Relaxed structures from a DFT study of HexSH adsorbed on Mo(110), with half a layer of O in threefold hollows (2×1)

They can include metastable forms and reference structures, such as a clean host or a free molecule. Learned potentials proposed many of the starting structures, and made any amorphous part.

A slab (C6H14Mo64O8S), relaxed in r2SCAN+rVV10 with the first 32 atoms held:
93
Lattice="10.8912 0 0 -3.6304 10.2683 0 0 0 32" pbc="T T F"
Mo 0.908 1.284 5
Mo 3.63 1.284 5
Mo 6.353 1.284 5
Mo 9.076 1.284 5
Mo 0 3.851 5
Mo 2.723 3.851 5
Mo 5.446 3.851 5
Mo 8.168 3.851 5
Mo -0.908 6.418 5
Mo 1.815 6.418 5
Mo 4.538 6.418 5
Mo 7.261 6.418 5
Mo -1.815 8.985 5
Mo 0.908 8.985 5
Mo 3.63 8.985 5
Mo 6.353 8.985 5
Mo 0 0 7.223
Mo 2.723 0 7.223
Mo 5.446 0 7.223
Mo 8.168 0 7.223
Mo -0.908 2.567 7.223
Mo 1.815 2.567 7.223
Mo 4.538 2.567 7.223
Mo 7.261 2.567 7.223
Mo -1.815 5.134 7.223
Mo 0.908 5.134 7.223
Mo 3.63 5.134 7.223
Mo 6.353 5.134 7.223
Mo -2.723 7.701 7.223
Mo 0 7.701 7.223
Mo 2.723 7.701 7.223
Mo 5.446 7.701 7.223
Mo 3.605 1.29 9.422
Mo 9.06 1.3 9.432
Mo 2.703 3.86 9.415
Mo 1.801 6.433 9.421
Mo 0.893 9.012 9.424
Mo 6.332 9.001 9.424
Mo 0.898 1.29 9.486
Mo 6.352 1.293 9.479
Mo -0.016 3.869 9.494
Mo 5.43 3.851 9.468
Mo 8.145 3.876 9.454
Mo -0.897 6.435 9.479
Mo 4.542 6.419 9.482
Mo 7.252 6.417 9.461
Mo -1.823 8.994 9.479
Mo 3.624 8.995 9.481
Mo 5.336 0.078 11.631
Mo 10.781 0.075 11.639
Mo 4.416 2.648 11.599
Mo 9.882 2.654 11.642
Mo 3.522 5.218 11.615
Mo 2.624 7.789 11.618
Mo 8.063 7.815 11.605
Mo 1.828 2.528 11.692
Mo 7.259 2.53 11.684
Mo 0.946 5.102 11.687
Mo 9.011 5.188 11.733
Mo 0.022 7.667 11.678
Mo 5.452 7.681 11.696
Mo -0.891 10.234 11.697
Mo 4.558 10.246 11.695
Mo 6.368 5.137 11.773
O 1.299 0.904 12.821
O 6.753 0.908 12.819
O 5.802 3.407 12.817
O 0.423 3.474 12.828
O 4.873 6.066 12.829
O -1.397 8.598 12.82
O 4.028 8.628 12.816
O -0.367 6.077 12.856
S 7.791 5.321 13.835
H 3.63 2.579 14.461
H 4.348 0.158 14.605
H 7.932 6.457 14.557
H 7.817 3.132 14.689
H 2.639 0.356 15.006
H 5.223 4.48 15.046
H 5.968 2.054 15.056
C 7.96 4.093 15.19
C 3.652 0.602 15.327
C 3.867 2.105 15.427
H 9 4.163 15.511
C 5.295 2.466 15.815
C 5.519 3.967 15.967
H 3.163 2.537 16.146
H 3.836 0.114 16.288
C 6.963 4.325 16.314
H 7.033 5.366 16.645
H 5.546 1.966 16.76
H 4.867 4.35 16.759
H 7.298 3.716 17.163

A slab (C6H14Mo64O8S), relaxed in r2SCAN+rVV10 with the first 32 atoms held:
93
Lattice="10.8912 0 0 -3.6304 10.2683 0 0 0 32" pbc="T T F"
Mo 0.908 1.284 5
Mo 3.63 1.284 5
Mo 6.353 1.284 5
Mo 9.076 1.284 5
Mo 0 3.851 5
Mo 2.723 3.851 5
Mo 5.446 3.851 5
Mo 8.168 3.851 5
Mo -0.908 6.418 5
Mo 1.815 6.418 5
Mo 4.538 6.418 5
Mo 7.261 6.418 5
Mo -1.815 8.985 5
Mo 0.908 8.985 5
Mo 3.63 8.985 5
Mo 6.353 8.985 5
Mo 0 0 7.223
Mo 2.723 0 7.223
Mo 5.446 0 7.223
Mo 8.168 0 7.223
Mo -0.908 2.567 7.223
Mo 1.815 2.567 7.223
Mo 4.538 2.567 7.223
Mo 7.261 2.567 7.223
Mo -1.815 5.134 7.223
Mo 0.908 5.134 7.223
Mo 3.63 5.134 7.223
Mo 6.353 5.134 7.223
Mo -2.723 7.701 7.223
Mo 0 7.701 7.223
Mo 2.723 7.701 7.223
Mo 5.446 7.701 7.223
Mo 3.614 1.301 9.431
Mo 9.051 1.288 9.421
Mo 8.15 3.859 9.415
Mo 7.246 6.433 9.421
Mo 0.887 9.001 9.422
Mo 6.339 9.012 9.425
Mo 0.906 1.294 9.479
Mo 6.344 1.288 9.486
Mo -0.016 3.851 9.469
Mo 2.698 3.877 9.454
Mo 5.428 3.87 9.494
Mo -0.904 6.419 9.482
Mo 1.806 6.416 9.461
Mo 4.548 6.435 9.479
Mo -1.822 8.995 9.481
Mo 3.622 8.993 9.478
Mo 5.336 0.075 11.637
Mo 10.782 0.079 11.635
Mo 9.864 2.647 11.602
Mo 4.434 2.654 11.639
Mo 8.968 5.216 11.616
Mo 2.619 7.814 11.604
Mo 8.069 7.789 11.618
Mo 1.808 2.532 11.685
Mo 7.278 2.526 11.69
Mo 6.391 5.103 11.685
Mo 3.563 5.188 11.736
Mo 0.008 7.682 11.692
Mo 5.469 7.666 11.68
Mo -0.889 10.248 11.688
Mo 4.556 10.232 11.698
Mo 0.92 5.137 11.778
O 1.312 0.909 12.819
O 6.749 0.902 12.823
O 0.346 3.406 12.826
O 5.876 3.472 12.826
O -0.575 6.071 12.825
O -1.413 8.632 12.813
O 4.048 8.597 12.822
O 5.079 6.075 12.858
S 2.342 5.307 13.844
H 2.201 3.104 14.593
H 2.517 6.421 14.593
H 5.102 1.565 14.841
H 4.639 3.974 14.848
H 0.264 8.979 14.833
H 2.002 9.322 14.777
H 3.378 1.24 14.96
C 2.507 4.009 15.123
C 1.15 9.171 15.447
C 4.288 1.391 15.556
C 3.922 3.92 15.672
H 1.758 4.22 15.889
H 1.342 8.272 16.039
C 4.576 0.118 16.343
H 4.11 4.787 16.313
C 4.149 2.62 16.45
H 5.469 0.274 16.958
H 5.067 2.731 17.035
H 0.121 10.197 17.04
H 3.34 2.469 17.175

A slab (C6H14Mo64O8S), relaxed in r2SCAN+rVV10 with the first 32 atoms held:
93
Lattice="10.8912 0 0 -3.6304 10.2683 0 0 0 32" pbc="T T F"
Mo 0.908 1.284 5
Mo 3.63 1.284 5
Mo 6.353 1.284 5
Mo 9.076 1.284 5
Mo 0 3.851 5
Mo 2.723 3.851 5
Mo 5.446 3.851 5
Mo 8.168 3.851 5
Mo -0.908 6.418 5
Mo 1.815 6.418 5
Mo 4.538 6.418 5
Mo 7.261 6.418 5
Mo -1.815 8.985 5
Mo 0.908 8.985 5
Mo 3.63 8.985 5
Mo 6.353 8.985 5
Mo 0 0 7.223
Mo 2.723 0 7.223
Mo 5.446 0 7.223
Mo 8.168 0 7.223
Mo -0.908 2.567 7.223
Mo 1.815 2.567 7.223
Mo 4.538 2.567 7.223
Mo 7.261 2.567 7.223
Mo -1.815 5.134 7.223
Mo 0.908 5.134 7.223
Mo 3.63 5.134 7.223
Mo 6.353 5.134 7.223
Mo -2.723 7.701 7.223
Mo 0 7.701 7.223
Mo 2.723 7.701 7.223
Mo 5.446 7.701 7.223
Mo 3.605 1.29 9.422
Mo 9.062 1.301 9.432
Mo 2.703 3.859 9.416
Mo 1.803 6.433 9.424
Mo 0.893 9.012 9.422
Mo 6.333 9.001 9.421
Mo 0.899 1.29 9.487
Mo 6.353 1.295 9.479
Mo -0.016 3.87 9.495
Mo 5.428 3.85 9.466
Mo 8.143 3.877 9.457
Mo -0.898 6.434 9.48
Mo 4.54 6.418 9.483
Mo 7.25 6.416 9.461
Mo -1.823 8.993 9.476
Mo 3.624 8.994 9.48
Mo 5.339 0.077 11.629
Mo 10.79 0.074 11.639
Mo 4.422 2.656 11.601
Mo 9.886 2.65 11.642
Mo 3.529 5.216 11.623
Mo 2.624 7.792 11.622
Mo 8.061 7.816 11.603
Mo 1.834 2.528 11.695
Mo 7.255 2.529 11.691
Mo 0.948 5.102 11.685
Mo 9.007 5.179 11.726
Mo 0.022 7.665 11.672
Mo 5.457 7.681 11.691
Mo -0.887 10.233 11.697
Mo 4.562 10.251 11.688
Mo 6.369 5.139 11.786
O 1.304 0.903 12.823
O 6.752 0.901 12.812
O 5.795 3.394 12.836
O 0.425 3.475 12.828
O -0.38 6.072 12.846
O 4.875 6.075 12.842
O -1.385 8.598 12.824
O 4.049 8.638 12.807
S 7.746 5.265 13.821
H 1.871 8.041 14.418
H 7.483 4.196 14.619
H -2.6 7.407 14.628
H 1.31 5.62 14.873
H 3.262 7.153 15.037
H -0.442 7.378 15.041
C 7.741 6.584 15.089
H 6.699 6.878 15.222
C 2.261 7.504 15.293
H -0.938 4.926 15.462
C 1.33 6.367 15.676
C -0.096 6.84 15.93
H 2.351 8.242 16.095
C -1.04 5.687 16.245
C 8.387 6.099 16.38
H 1.712 5.85 16.564
H 7.794 5.27 16.782
H -0.106 7.562 16.757
H 8.296 6.918 17.102
H -0.728 5.206 17.177

A slab (C6H14Mo64O8S), relaxed in r2SCAN+rVV10 with the first 32 atoms held:
93
Lattice="10.8912 0 0 -3.6304 10.2683 0 0 0 32" pbc="T T F"
Mo 0.908 1.284 5
Mo 3.63 1.284 5
Mo 6.353 1.284 5
Mo 9.076 1.284 5
Mo 0 3.851 5
Mo 2.723 3.851 5
Mo 5.446 3.851 5
Mo 8.168 3.851 5
Mo -0.908 6.418 5
Mo 1.815 6.418 5
Mo 4.538 6.418 5
Mo 7.261 6.418 5
Mo -1.815 8.985 5
Mo 0.908 8.985 5
Mo 3.63 8.985 5
Mo 6.353 8.985 5
Mo 0 0 7.223
Mo 2.723 0 7.223
Mo 5.446 0 7.223
Mo 8.168 0 7.223
Mo -0.908 2.567 7.223
Mo 1.815 2.567 7.223
Mo 4.538 2.567 7.223
Mo 7.261 2.567 7.223
Mo -1.815 5.134 7.223
Mo 0.908 5.134 7.223
Mo 3.63 5.134 7.223
Mo 6.353 5.134 7.223
Mo -2.723 7.701 7.223
Mo 0 7.701 7.223
Mo 2.723 7.701 7.223
Mo 5.446 7.701 7.223
Mo 3.608 1.299 9.427
Mo 9.058 1.298 9.429
Mo 2.703 3.867 9.43
Mo 8.158 3.867 9.441
Mo 1.798 6.434 9.425
Mo 7.258 6.421 9.442
Mo 0.891 9.01 9.424
Mo 6.332 9.002 9.421
Mo 0.898 1.293 9.487
Mo 6.349 1.292 9.479
Mo -0.019 3.872 9.497
Mo 5.439 3.855 9.481
Mo -0.904 6.431 9.485
Mo 4.537 6.424 9.482
Mo -1.822 8.997 9.476
Mo 3.624 8.994 9.483
Mo 5.33 0.082 11.628
Mo 10.778 0.077 11.633
Mo 4.412 2.641 11.624
Mo 9.864 2.651 11.638
Mo 3.506 5.224 11.629
Mo 2.618 7.779 11.625
Mo 8.061 7.799 11.595
Mo 1.822 2.537 11.699
Mo 7.258 2.524 11.685
Mo 0.919 5.109 11.695
Mo 6.347 5.107 11.676
Mo 0.017 7.668 11.68
Mo 5.456 7.672 11.685
Mo -0.892 10.244 11.694
Mo 4.556 10.235 11.694
Mo 8.948 5.168 11.756
O 1.294 0.908 12.82
O 6.749 0.9 12.814
O 5.824 3.449 12.816
O 0.402 3.48 12.826
O 4.95 6.045 12.823
O -1.401 8.617 12.804
O 4.03 8.611 12.817
O -0.415 6.089 12.862
H 7.336 7.41 14.007
S 8.118 5.153 14.212
H 6.843 4.708 14.293
H 10.11 1.711 14.627
C 7.821 6.849 14.819
H 8.414 1.254 14.872
H 7.1 9.512 14.857
H -2.075 7.273 14.965
H 5.444 9.033 15.202
C 9.339 1.536 15.384
C 6.377 9.371 15.671
H 5.953 6.54 15.811
H 9.165 2.485 15.895
C 6.959 6.892 16.067
C 9.78 0.447 16.353
C 6.885 8.308 16.643
H 7.361 6.207 16.819
H -0.186 0.754 16.854
H -3.015 8.6 17.009
H 9.029 0.325 17.141
H 6.229 8.283 17.52

A slab (C6H14Mo64O8S), relaxed in r2SCAN+rVV10 with the first 32 atoms held:
93
Lattice="10.8912 0 0 -3.6304 10.2683 0 0 0 32" pbc="T T F"
Mo 0.908 1.284 5
Mo 3.63 1.284 5
Mo 6.353 1.284 5
Mo 9.076 1.284 5
Mo 0 3.851 5
Mo 2.723 3.851 5
Mo 5.446 3.851 5
Mo 8.168 3.851 5
Mo -0.908 6.418 5
Mo 1.815 6.418 5
Mo 4.538 6.418 5
Mo 7.261 6.418 5
Mo -1.815 8.985 5
Mo 0.908 8.985 5
Mo 3.63 8.985 5
Mo 6.353 8.985 5
Mo 0 0 7.223
Mo 2.723 0 7.223
Mo 5.446 0 7.223
Mo 8.168 0 7.223
Mo -0.908 2.567 7.223
Mo 1.815 2.567 7.223
Mo 4.538 2.567 7.223
Mo 7.261 2.567 7.223
Mo -1.815 5.134 7.223
Mo 0.908 5.134 7.223
Mo 3.63 5.134 7.223
Mo 6.353 5.134 7.223
Mo -2.723 7.701 7.223
Mo 0 7.701 7.223
Mo 2.723 7.701 7.223
Mo 5.446 7.701 7.223
Mo 9.059 1.293 9.405
Mo 8.153 3.864 9.413
Mo 1.806 6.433 9.435
Mo 7.241 6.438 9.421
Mo 0.887 9.007 9.429
Mo 6.331 9.002 9.418
Mo 0.89 1.277 9.459
Mo 3.605 1.298 9.456
Mo 6.341 1.293 9.487
Mo 0.003 3.852 9.472
Mo 2.721 3.858 9.472
Mo 5.429 3.872 9.508
Mo -0.921 6.431 9.471
Mo 4.535 6.434 9.476
Mo -1.824 8.992 9.481
Mo 3.627 8.997 9.477
Mo 10.782 0.101 11.61
Mo 9.879 2.65 11.598
Mo 8.944 5.229 11.61
Mo 2.596 7.792 11.633
Mo 8.055 7.786 11.631
Mo 5.345 0.086 11.652
Mo 7.305 2.528 11.675
Mo 4.503 2.601 11.721
Mo 0.835 5.126 11.658
Mo 6.366 5.101 11.679
Mo 3.488 5.205 11.739
Mo -0.003 7.7 11.687
Mo 5.457 7.661 11.675
Mo 4.554 10.223 11.685
Mo -0.908 10.257 11.705
Mo 1.804 2.559 11.755
O 1.277 0.866 12.843
O 6.769 0.9 12.82
O 0.306 3.5 12.815
O -0.542 6.078 12.805
H 2.304 6.189 12.762
O -1.437 8.623 12.814
O 4.043 8.611 12.812
O 6.012 3.475 12.859
O 5.062 6.08 12.852
S 3.227 3.509 13.505
H 3.422 6.207 14.742
H 1.131 7.17 14.861
H 4.578 2.54 15.217
C 3.786 3.289 15.254
H 1.464 4.752 15.324
H -0.856 5.725 15.412
H 5.234 4.853 15.458
C 3.318 5.789 15.747
H 2.909 2.875 15.753
C 4.261 4.591 15.88
C 0.985 6.761 15.87
H -1.095 7.391 15.931
C 1.845 5.511 16.021
C -0.496 6.493 16.098
H 3.671 6.572 16.425
H 1.341 7.534 16.562
H 4.423 4.359 16.94
H 1.716 5.094 17.029
H -0.679 6.149 17.119

A slab (C6H14Mo64O8S), relaxed in r2SCAN+rVV10 with the first 32 atoms held:
93
Lattice="10.8912 0 0 -3.6304 10.2683 0 0 0 32" pbc="T T F"
Mo 0.908 1.284 5
Mo 3.63 1.284 5
Mo 6.353 1.284 5
Mo 9.076 1.284 5
Mo 0 3.851 5
Mo 2.723 3.851 5
Mo 5.446 3.851 5
Mo 8.168 3.851 5
Mo -0.908 6.418 5
Mo 1.815 6.418 5
Mo 4.538 6.418 5
Mo 7.261 6.418 5
Mo -1.815 8.985 5
Mo 0.908 8.985 5
Mo 3.63 8.985 5
Mo 6.353 8.985 5
Mo 0 0 7.223
Mo 2.723 0 7.223
Mo 5.446 0 7.223
Mo 8.168 0 7.223
Mo -0.908 2.567 7.223
Mo 1.815 2.567 7.223
Mo 4.538 2.567 7.223
Mo 7.261 2.567 7.223
Mo -1.815 5.134 7.223
Mo 0.908 5.134 7.223
Mo 3.63 5.134 7.223
Mo 6.353 5.134 7.223
Mo -2.723 7.701 7.223
Mo 0 7.701 7.223
Mo 2.723 7.701 7.223
Mo 5.446 7.701 7.223
Mo 3.61 1.307 9.429
Mo 9.056 1.302 9.416
Mo 8.153 3.862 9.403
Mo 7.244 6.432 9.413
Mo 0.899 9 9.435
Mo 6.334 9.005 9.422
Mo 0.899 1.291 9.48
Mo 6.351 1.297 9.473
Mo -0.014 3.847 9.463
Mo 2.699 3.866 9.455
Mo 5.431 3.86 9.489
Mo -0.904 6.421 9.473
Mo 1.813 6.426 9.473
Mo 4.518 6.441 9.51
Mo -1.827 8.999 9.472
Mo 3.629 9.003 9.476
Mo 5.318 0.086 11.629
Mo 10.777 0.083 11.631
Mo 9.87 2.662 11.609
Mo 8.966 5.217 11.596
Mo 8.035 7.793 11.613
Mo 7.277 2.521 11.678
Mo 1.812 2.554 11.699
Mo 4.433 2.654 11.656
Mo 6.397 5.093 11.673
Mo 3.59 5.171 11.724
Mo -0.073 7.692 11.659
Mo 5.457 7.668 11.682
Mo 4.549 10.224 11.674
Mo -0.912 10.264 11.685
Mo 0.895 5.126 11.752
Mo 2.578 7.78 11.75
O 1.289 0.925 12.812
O 6.768 0.912 12.801
O 0.363 3.437 12.835
O 5.868 3.467 12.82
O -0.603 6.065 12.809
O -1.451 8.646 12.807
H 1.427 8.777 12.797
O 5.103 6.038 12.859
O 4.156 8.647 12.861
S 2.33 6.105 13.523
H 4.02 1.569 14.293
H 2.233 3.45 14.598
H 4.099 5.874 15.1
H 4.675 3.723 15.223
C 3.032 6.054 15.233
H 5.726 0.106 15.35
H 6.348 1.748 15.28
C 4.189 1.647 15.382
C 2.551 3.571 15.642
H 2.883 7.068 15.606
C 5.573 1.121 15.724
H 3.417 1.017 15.837
C 3.989 3.096 15.806
C 2.32 5.014 16.079
H 1.25 5.236 16.091
H 1.89 2.92 16.222
H 5.721 1.11 16.807
H 4.286 3.207 16.857
H 2.68 5.144 17.107

A slab (C6H14Mo64O8S), relaxed in r2SCAN+rVV10 with the first 32 atoms held:
93
Lattice="10.8912 0 0 -3.6304 10.2683 0 0 0 32" pbc="T T F"
Mo 0.908 1.284 5
Mo 3.63 1.284 5
Mo 6.353 1.284 5
Mo 9.076 1.284 5
Mo 0 3.851 5
Mo 2.723 3.851 5
Mo 5.446 3.851 5
Mo 8.168 3.851 5
Mo -0.908 6.418 5
Mo 1.815 6.418 5
Mo 4.538 6.418 5
Mo 7.261 6.418 5
Mo -1.815 8.985 5
Mo 0.908 8.985 5
Mo 3.63 8.985 5
Mo 6.353 8.985 5
Mo 0 0 7.223
Mo 2.723 0 7.223
Mo 5.446 0 7.223
Mo 8.168 0 7.223
Mo -0.908 2.567 7.223
Mo 1.815 2.567 7.223
Mo 4.538 2.567 7.223
Mo 7.261 2.567 7.223
Mo -1.815 5.134 7.223
Mo 0.908 5.134 7.223
Mo 3.63 5.134 7.223
Mo 6.353 5.134 7.223
Mo -2.723 7.701 7.223
Mo 0 7.701 7.223
Mo 2.723 7.701 7.223
Mo 5.446 7.701 7.223
Mo 9.058 1.294 9.403
Mo 8.153 3.865 9.414
Mo 1.807 6.433 9.438
Mo 7.242 6.438 9.422
Mo 0.889 9.005 9.429
Mo 6.33 8.999 9.418
Mo 0.887 1.276 9.453
Mo 3.605 1.299 9.452
Mo 6.342 1.293 9.486
Mo 0.003 3.853 9.472
Mo 2.72 3.86 9.473
Mo 5.432 3.87 9.505
Mo -0.921 6.432 9.472
Mo 4.533 6.429 9.487
Mo -1.823 8.991 9.478
Mo 3.628 8.996 9.478
Mo 10.78 0.104 11.602
Mo 9.88 2.649 11.596
Mo 8.949 5.231 11.612
Mo 2.598 7.793 11.638
Mo 8.058 7.784 11.63
Mo 5.345 0.087 11.651
Mo 7.303 2.53 11.675
Mo 1.808 2.563 11.746
Mo 4.494 2.607 11.716
Mo 0.843 5.127 11.663
Mo 6.368 5.104 11.679
Mo 0 7.699 11.689
Mo 5.462 7.667 11.68
Mo 4.553 10.226 11.682
Mo -0.905 10.255 11.697
Mo 3.497 5.209 11.75
O 1.286 0.866 12.83
O 6.768 0.904 12.82
O 0.308 3.499 12.81
O -0.538 6.08 12.809
H 2.32 6.194 12.786
O -1.437 8.626 12.812
O 4.049 8.617 12.813
O 6.003 3.478 12.853
O 5.057 6.082 12.85
S 3.202 3.442 13.538
H 10.27 1.739 14.741
H 7.219 9.547 14.705
H 3.774 1.699 15.046
H 1.689 0.994 15.221
C 3.778 2.784 15.169
H 1.025 3.45 15.231
H 5.531 9.817 15.167
H 4.809 3.128 15.259
C 6.568 9.982 15.472
C -0.384 1.192 15.662
C 1.079 1.45 16.007
C 1.399 2.937 16.125
C 2.883 3.259 16.301
H 9.862 1.613 16.441
H 3.013 4.338 16.425
H 6.738 9.419 16.393
H 1.337 0.938 16.942
H 0.85 3.363 16.97
H 3.263 2.79 17.217

A slab (C6H14Mo64O8S), relaxed in rev-vdW-DF2 with the first 32 atoms held:
93
Lattice="10.9054 0 0 -3.6351 10.2817 0 0 0 32.0416" pbc="T T F"
Mo 0.909 1.286 5.007
Mo 3.635 1.286 5.007
Mo 6.361 1.286 5.007
Mo 9.088 1.286 5.007
Mo 0 3.856 5.007
Mo 2.727 3.856 5.007
Mo 5.453 3.856 5.007
Mo 8.179 3.856 5.007
Mo -0.909 6.426 5.007
Mo 1.817 6.426 5.007
Mo 4.544 6.426 5.007
Mo 7.27 6.426 5.007
Mo -1.817 8.997 5.007
Mo 0.909 8.997 5.007
Mo 3.635 8.997 5.007
Mo 6.361 8.997 5.007
Mo 0 0 7.232
Mo 2.727 0 7.232
Mo 5.453 0 7.232
Mo 8.179 0 7.232
Mo -0.909 2.57 7.232
Mo 1.817 2.57 7.232
Mo 4.544 2.57 7.232
Mo 7.27 2.57 7.232
Mo -1.817 5.141 7.232
Mo 0.909 5.141 7.232
Mo 3.635 5.141 7.232
Mo 6.361 5.141 7.232
Mo -2.727 7.711 7.232
Mo 0 7.711 7.232
Mo 2.727 7.711 7.232
Mo 5.453 7.711 7.232
Mo 3.608 1.293 9.431
Mo 9.07 1.302 9.443
Mo 2.705 3.865 9.426
Mo 1.801 6.443 9.432
Mo 0.892 9.024 9.434
Mo 6.339 9.014 9.435
Mo 0.897 1.292 9.499
Mo 6.359 1.295 9.491
Mo -0.018 3.875 9.506
Mo 5.438 3.857 9.482
Mo 8.154 3.882 9.464
Mo -0.9 6.443 9.489
Mo 4.547 6.427 9.495
Mo 7.259 6.425 9.473
Mo -1.827 9.006 9.489
Mo 3.628 9.006 9.494
Mo 5.338 0.086 11.646
Mo 4.418 2.655 11.615
Mo 3.521 5.23 11.631
Mo 2.623 7.808 11.633
Mo 8.071 7.83 11.62
Mo 10.79 0.083 11.655
Mo 1.823 2.537 11.702
Mo 7.258 2.54 11.694
Mo 9.891 2.662 11.659
Mo 0.939 5.114 11.698
Mo 9.021 5.202 11.743
Mo 0.013 7.683 11.688
Mo 5.453 7.696 11.708
Mo -0.902 10.252 11.705
Mo 4.555 10.265 11.706
Mo 6.366 5.148 11.787
O 1.305 0.908 12.845
O 6.764 0.913 12.843
O 5.806 3.417 12.842
O -1.396 8.613 12.844
O 4.038 8.642 12.841
O 0.427 3.481 12.853
O -0.366 6.088 12.88
O 4.878 6.076 12.855
S 7.804 5.329 13.854
H 3.607 2.639 14.566
H 7.966 6.475 14.58
H 4.264 0.191 14.725
H 7.837 3.129 14.724
H 5.956 2.071 15.131
H 5.248 4.525 15.118
H 2.561 0.444 15.166
C 7.993 4.098 15.222
C 3.595 0.667 15.464
C 3.852 2.169 15.541
H 9.048 4.168 15.524
C 5.298 2.505 15.903
C 5.556 4.006 16.043
H 3.166 2.631 16.273
H 3.788 0.181 16.434
C 7.016 4.344 16.364
H 7.106 5.393 16.697
H 4.919 4.408 16.849
H 5.559 2.002 16.854
H 7.359 3.728 17.215

A slab (C6H14Mo64O8S), relaxed in vdW-DF2 with the first 32 atoms held:
93
Lattice="11.1831 0 0 -3.7277 10.5435 0 0 0 32.8576" pbc="T T F"
Mo 0.932 1.318 5.134
Mo 3.727 1.318 5.134
Mo 6.523 1.318 5.134
Mo 9.319 1.318 5.134
Mo 0 3.954 5.134
Mo 2.796 3.954 5.134
Mo 5.592 3.954 5.134
Mo 8.387 3.954 5.134
Mo -0.932 6.59 5.134
Mo 1.864 6.59 5.134
Mo 4.66 6.59 5.134
Mo 7.456 6.59 5.134
Mo -1.864 9.226 5.134
Mo 0.932 9.226 5.134
Mo 3.727 9.226 5.134
Mo 6.523 9.226 5.134
Mo 0 0 7.417
Mo 2.796 0 7.417
Mo 5.592 0 7.417
Mo 8.387 0 7.417
Mo -0.932 2.636 7.417
Mo 1.864 2.636 7.417
Mo 4.66 2.636 7.417
Mo 7.456 2.636 7.417
Mo -1.864 5.272 7.417
Mo 0.932 5.272 7.417
Mo 3.727 5.272 7.417
Mo 6.523 5.272 7.417
Mo -2.796 7.907 7.417
Mo 0 7.907 7.417
Mo 2.796 7.907 7.417
Mo 5.592 7.907 7.417
Mo 0.923 1.325 9.745
Mo 3.704 1.338 9.682
Mo 6.523 1.327 9.733
Mo 9.301 1.33 9.68
Mo 2.772 3.969 9.679
Mo 5.588 3.962 9.736
Mo 8.376 3.978 9.691
Mo -0.927 6.601 9.742
Mo 1.845 6.608 9.675
Mo 4.657 6.598 9.733
Mo 7.455 6.597 9.697
Mo -1.867 9.239 9.735
Mo 3.723 9.233 9.738
Mo 6.501 9.243 9.678
Mo 0.913 9.255 9.673
Mo -0.019 3.977 9.75
Mo 5.454 0.083 11.938
Mo 4.51 2.717 11.942
Mo 10.109 2.727 11.939
Mo 3.575 5.356 11.941
Mo 2.672 7.997 11.934
Mo 8.257 8.004 11.922
Mo 11.051 0.077 11.955
Mo 1.881 2.593 12.015
Mo 7.461 2.583 11.984
Mo 0.957 5.233 12.002
Mo 6.514 5.224 11.98
Mo 0.031 7.869 11.987
Mo 5.62 7.867 12.007
Mo -0.908 10.505 12.012
Mo 4.692 10.501 12.011
Mo 9.156 5.296 12.095
O 1.327 0.919 13.147
O 6.931 0.917 13.135
O 5.995 3.543 13.136
O 5.065 6.189 13.128
O -1.448 8.823 13.129
O 4.136 8.831 13.136
O 0.411 3.557 13.151
O -0.406 6.251 13.169
S 8.326 5.323 14.715
H 8.233 2.922 14.916
H 4.382 0.134 15.075
H -1.746 5.955 15.159
H 4.095 2.667 15.281
H 6.373 1.75 15.538
H 2.767 0.582 15.633
C 8.605 3.68 15.604
H 9.684 3.562 15.698
C 3.827 0.6 15.897
C 4.325 2.036 16.15
H 5.968 4.247 16.069
C 5.841 2.107 16.427
C 6.323 3.522 16.812
H 0.244 10.517 16.782
C 7.861 3.637 16.95
H 3.776 2.468 16.995
H 6.092 1.413 17.241
H 8.244 2.772 17.504
H 8.127 4.522 17.536
H 5.863 3.808 17.764

A slab (Mo64O8), relaxed in rev-vdW-DF2 with the first 32 atoms held:
72
Lattice="10.9054 0 0 -3.6351 10.2817 0 0 0 32.0416" pbc="T T F"
Mo 0.909 1.286 5.007
Mo 3.635 1.286 5.007
Mo 6.361 1.286 5.007
Mo 9.088 1.286 5.007
Mo 0 3.856 5.007
Mo 2.727 3.856 5.007
Mo 5.453 3.856 5.007
Mo 8.179 3.856 5.007
Mo -0.909 6.426 5.007
Mo 1.817 6.426 5.007
Mo 4.544 6.426 5.007
Mo 7.27 6.426 5.007
Mo -1.817 8.997 5.007
Mo 0.909 8.997 5.007
Mo 3.635 8.997 5.007
Mo 6.361 8.997 5.007
Mo 0 0 7.232
Mo 2.727 0 7.232
Mo 5.453 0 7.232
Mo 8.179 0 7.232
Mo -0.909 2.57 7.232
Mo 1.817 2.57 7.232
Mo 4.544 2.57 7.232
Mo 7.27 2.57 7.232
Mo -1.817 5.141 7.232
Mo 0.909 5.141 7.232
Mo 3.635 5.141 7.232
Mo 6.361 5.141 7.232
Mo -2.727 7.711 7.232
Mo 0 7.711 7.232
Mo 2.727 7.711 7.232
Mo 5.453 7.711 7.232
Mo 3.616 1.301 9.441
Mo 9.069 1.301 9.441
Mo 2.707 3.871 9.441
Mo 8.16 3.871 9.441
Mo 1.799 6.442 9.441
Mo 7.251 6.442 9.441
Mo 0.89 9.012 9.441
Mo 6.342 9.012 9.441
Mo 0.903 1.294 9.496
Mo 6.356 1.294 9.496
Mo -0.006 3.864 9.496
Mo 5.447 3.864 9.496
Mo -0.915 6.435 9.496
Mo 4.538 6.435 9.496
Mo -1.824 9.005 9.496
Mo 3.629 9.005 9.496
Mo 5.34 0.085 11.647
Mo 10.793 0.085 11.647
Mo 4.431 2.655 11.647
Mo 9.884 2.655 11.647
Mo 3.523 5.226 11.647
Mo 8.975 5.225 11.647
Mo 2.614 7.796 11.647
Mo 8.066 7.796 11.647
Mo 1.827 2.547 11.707
Mo 7.28 2.547 11.707
Mo 0.918 5.117 11.707
Mo 6.371 5.117 11.707
Mo 0.01 7.688 11.707
Mo 5.462 7.688 11.707
Mo -0.899 10.258 11.707
Mo 4.554 10.258 11.707
O 1.309 0.918 12.834
O 6.762 0.918 12.834
O 0.401 3.488 12.834
O 5.854 3.488 12.834
O -0.508 6.059 12.834
O 4.944 6.058 12.834
O -1.417 8.629 12.834
O 4.036 8.629 12.834
